Relaxed structures: I41/a HfGeO4(001) on P63mc CdBr2(0001) [4H polytype]

3 cells of HfGeO4(001) on 5 of CdBr2(0001), with [110] along [1-100]; the film is strained by +0.9% and −3.0% in the plane and +1.0% along its normal. The learned potential PET-MAD placed the film on the substrate, for up to three pairs of terminations. DFT then relaxed up to 6 Å on each side of the interface, with the rest of the substrate held and the rest of the film rigid, and the same atoms of each slab alone.

The interface (40 Br, 20 Cd, 21 Ge, 21 Hf and 84 O atoms), relaxed in r2SCAN+rVV10:
186
Lattice="0 6.9108 0 -9.9749 -3.4554 0 0 0 56" pbc="T T F"
Br -5.985 -1.156 6.797
Br -7.98 2.3 6.797
Br -3.99 2.3 6.797
Br 0 2.299 6.797
Br -1.995 5.755 6.797
Cd -7.979 -2.307 8.358
Cd -9.974 1.148 8.358
Cd -5.984 1.148 8.358
Cd -1.994 1.148 8.358
Cd -3.989 4.603 8.358
Br -7.98 -0.004 9.919
Br -3.99 -0.004 9.919
Br -5.985 3.451 9.919
Br -1.995 3.451 9.919
Br 0 6.907 9.919
Br -7.98 -2.304 13.061
Br -5.985 1.152 13.061
Br -1.995 1.152 13.061
Br -3.99 4.607 13.061
Br 0 4.607 13.061
Cd -5.985 -1.152 14.632
Cd -7.98 2.304 14.632
Cd -3.99 2.304 14.632
Cd 0 2.304 14.632
Cd -1.995 5.759 14.632
Br -7.98 0 16.202
Br -3.99 0 16.202
Br 0 0 16.202
Br -5.985 3.455 16.202
Br -1.995 3.455 16.202
Br -5.985 -1.152 19.367
Br -7.98 2.304 19.367
Br -3.99 2.304 19.367
Br 0 2.304 19.367
Br -1.995 5.759 19.367
Cd -7.98 -2.304 20.938
Cd -5.985 1.152 20.938
Cd -1.995 1.152 20.938
Cd -3.99 4.607 20.938
Cd 0 4.607 20.938
Br -7.98 0 22.509
Br -3.99 0 22.509
Br 0 0 22.509
Br -5.985 3.455 22.509
Br -1.995 3.455 22.509
Br -6.003 1.156 25.625
Br -3.967 4.614 25.638
Br -8.002 -2.287 25.66
Br -1.994 1.159 25.668
Br -0.008 4.604 25.667
Cd -5.992 -1.137 27.183
Cd -7.982 2.305 27.198
Cd -3.992 2.309 27.189
Cd -2.006 5.761 27.228
Cd -0.003 2.32 27.256
Br -5.964 3.475 28.721
Br -7.973 0.03 28.804
Br -4.035 0.008 28.756
Br -0.012 0.007 28.772
Br -1.993 3.459 28.807
O -6.529 -1.826 31.535
O -9.677 -1.561 31.534
O -9.855 1.602 31.536
O -3.205 1.628 31.535
O -6.353 1.865 31.535
O -3.026 5.338 31.535
Ge -8.104 -1.701 32.303
Ge -4.779 1.749 32.305
Ge -1.452 5.203 32.304
Hf -8.104 1.744 32.533
Hf -1.452 1.754 32.531
Hf -4.777 5.207 32.534
O -1.23 -0.188 33.236
O -4.995 0.235 33.247
O -4.562 3.266 33.241
O -8.323 3.689 33.233
O -1.677 3.691 33.247
O -7.883 -0.191 33.25
O -6.121 -1.873 34.267
O -9.448 1.583 34.266
O -2.796 1.583 34.266
O -6.76 1.917 34.266
O -0.108 1.918 34.265
O -3.433 5.373 34.266
Ge -9.764 0.022 35.033
Ge -3.115 0.023 35.032
Ge -6.439 3.477 35.031
Hf -6.44 0.022 35.102
Hf -9.765 3.478 35.099
Hf -3.113 3.478 35.101
O -1.653 -0.317 35.948
O -4.978 3.139 35.949
O -7.901 3.817 35.947
O -8.303 -0.316 35.952
O -4.576 0.361 35.952
O -1.25 3.815 35.952
O -9.971 -2.047 36.878
O -6.233 -1.365 36.878
O -6.646 1.409 36.878
O -9.558 2.092 36.878
O -2.908 2.091 36.878
O -3.321 4.865 36.878
Hf -8.101 -1.706 37.726
Hf -4.776 1.75 37.726
Hf -1.451 5.205 37.726
Ge -8.102 1.75 37.798
Ge -1.452 1.75 37.798
Ge -4.777 5.205 37.798
O -4.477 -0.165 38.619
O -8.406 0.209 38.617
O -1.756 0.209 38.617
O -7.802 3.29 38.619
O -1.152 3.29 38.619
O -5.082 3.664 38.617
O -9.465 -1.893 39.497
O -6.743 -1.518 39.498
O -6.141 1.563 39.497
O -3.418 1.937 39.498
O -2.816 5.018 39.497
O -0.093 5.393 39.498
Ge -6.439 0.022 40.319
Ge -9.764 3.477 40.319
Ge -3.114 3.477 40.319
Hf -9.764 0.023 40.39
Hf -3.114 0.023 40.39
Hf -6.439 3.479 40.39
O -4.99 -0.308 41.254
O -7.888 0.351 41.253
O -1.238 0.351 41.253
O -8.315 3.147 41.254
O -1.665 3.147 41.254
O -4.563 3.807 41.253
O -6.653 -2.037 42.14
O -9.55 -1.373 42.14
O -3.328 1.418 42.14
O -6.226 2.082 42.14
O -0.004 4.874 42.14
O -2.901 5.537 42.14
Hf -8.101 1.75 43.002
Hf -1.451 1.75 43.002
Hf -4.776 5.205 43.002
Ge -8.102 -1.706 43.074
Ge -4.777 1.75 43.074
Ge -1.452 5.205 43.074
O -7.802 -0.165 43.896
O -1.152 -0.165 43.896
O -5.082 0.209 43.893
O -4.477 3.29 43.896
O -8.406 3.664 43.893
O -1.756 3.664 43.893
O -6.141 -1.89 44.796
O -9.466 1.566 44.796
O -2.816 1.566 44.796
O -6.742 1.935 44.796
O -0.092 1.935 44.796
O -3.417 5.39 44.796
Ge -9.766 0.022 45.612
Ge -3.116 0.022 45.612
Ge -6.441 3.478 45.612
Hf -6.441 0.022 45.675
Hf -9.767 3.478 45.675
Hf -3.117 3.478 45.675
O -8.294 -0.325 46.5
O -1.644 -0.325 46.5
O -4.589 0.368 46.499
O -4.969 3.13 46.5
O -7.914 3.823 46.499
O -1.264 3.823 46.499
O -6.227 -1.433 47.502
O -6.656 1.476 47.502
O -0.006 1.476 47.502
O -9.552 2.022 47.502
O -2.902 2.022 47.502
O -3.331 4.931 47.502
Hf -8.104 -1.707 48.228
Hf -4.779 1.749 48.228
Hf -1.454 5.204 48.228
Ge -8.104 1.748 48.499
Ge -1.454 1.748 48.499
Ge -4.779 5.204 48.499
O -4.646 -0.076 49.2
O -8.237 0.119 49.201
O -1.587 0.119 49.201
O -7.971 3.379 49.2
O -1.321 3.379 49.2
O -4.912 3.574 49.201

The strained slab of I41/a HfGeO4(001) alone (21 Ge, 21 Hf and 84 O atoms), relaxed in r2SCAN+rVV10:
126
Lattice="0 6.9108 0 -9.9749 -3.4554 0 0 0 30.72" pbc="T T F"
O -6.529 -1.833 6.524
O -9.677 -1.579 6.524
O -9.854 1.623 6.524
O -3.204 1.623 6.524
O -6.352 1.877 6.524
O -3.027 5.332 6.524
Ge -8.103 -1.705 7.296
Ge -4.778 1.75 7.296
Ge -1.453 5.205 7.296
Hf -8.103 1.75 7.529
Hf -1.453 1.75 7.529
Hf -4.778 5.205 7.529
O -7.884 -0.191 8.236
O -1.234 -0.191 8.236
O -4.996 0.235 8.236
O -4.559 3.264 8.236
O -8.321 3.691 8.236
O -1.672 3.691 8.236
O -6.121 -1.872 9.26
O -9.446 1.583 9.26
O -2.796 1.583 9.26
O -6.758 1.918 9.261
O -0.108 1.918 9.26
O -3.433 5.373 9.26
Ge -9.764 0.023 10.027
Ge -3.114 0.023 10.027
Ge -6.439 3.478 10.027
Hf -6.438 0.023 10.096
Hf -9.763 3.478 10.096
Hf -3.113 3.478 10.096
O -8.302 -0.316 10.943
O -1.652 -0.316 10.944
O -4.575 0.361 10.944
O -4.977 3.14 10.944
O -7.9 3.816 10.945
O -1.25 3.816 10.944
O -9.97 -2.045 11.872
O -6.231 -1.364 11.873
O -6.644 1.41 11.872
O -9.556 2.092 11.873
O -2.906 2.092 11.872
O -3.32 4.866 11.872
Hf -8.1 -1.705 12.721
Hf -4.775 1.75 12.721
Hf -1.45 5.206 12.721
Ge -8.1 1.75 12.793
Ge -1.45 1.75 12.793
Ge -4.776 5.206 12.793
O -4.475 -0.164 13.614
O -8.405 0.21 13.611
O -1.755 0.21 13.611
O -7.8 3.291 13.614
O -1.15 3.291 13.614
O -5.08 3.665 13.611
O -9.464 -1.892 14.492
O -6.742 -1.517 14.493
O -6.139 1.564 14.492
O -3.417 1.938 14.493
O -2.814 5.019 14.492
O -0.092 5.393 14.493
Ge -6.437 0.023 15.314
Ge -9.762 3.478 15.314
Ge -3.112 3.478 15.314
Hf -9.762 0.024 15.385
Hf -3.112 0.024 15.385
Hf -6.437 3.479 15.385
O -4.989 -0.308 16.248
O -7.886 0.352 16.248
O -1.236 0.352 16.248
O -8.314 3.148 16.248
O -1.664 3.148 16.248
O -4.561 3.808 16.248
O -6.652 -2.036 17.135
O -9.549 -1.373 17.135
O -3.327 1.419 17.135
O -6.224 2.083 17.135
O -0.002 4.874 17.135
O -2.899 5.538 17.135
Hf -8.1 1.75 17.997
Hf -1.45 1.75 17.997
Hf -4.775 5.206 17.997
Ge -8.1 -1.705 18.069
Ge -4.776 1.75 18.069
Ge -1.45 5.206 18.069
O -7.8 -0.164 18.89
O -1.15 -0.164 18.89
O -5.08 0.21 18.888
O -4.475 3.291 18.89
O -8.405 3.665 18.888
O -1.755 3.665 18.888
O -6.139 -1.889 19.791
O -9.464 1.567 19.791
O -2.814 1.567 19.791
O -6.741 1.936 19.791
O -0.091 1.936 19.791
O -3.416 5.391 19.791
Ge -9.764 0.023 20.607
Ge -3.114 0.023 20.607
Ge -6.439 3.478 20.607
Hf -6.44 0.023 20.669
Hf -9.765 3.478 20.669
Hf -3.115 3.478 20.669
O -8.293 -0.324 21.494
O -1.643 -0.324 21.494
O -4.588 0.368 21.493
O -4.968 3.131 21.494
O -7.912 3.824 21.493
O -1.263 3.824 21.493
O -6.225 -1.433 22.496
O -6.654 1.476 22.496
O -0.005 1.476 22.496
O -9.55 2.023 22.496
O -2.9 2.023 22.496
O -3.329 4.932 22.496
Hf -8.102 -1.706 23.223
Hf -4.777 1.749 23.223
Hf -1.452 5.205 23.223
Ge -8.102 1.749 23.494
Ge -1.452 1.749 23.494
Ge -4.777 5.204 23.494
O -4.645 -0.075 24.195
O -8.236 0.119 24.195
O -1.586 0.119 24.195
O -7.97 3.38 24.195
O -1.32 3.38 24.195
O -4.911 3.575 24.195
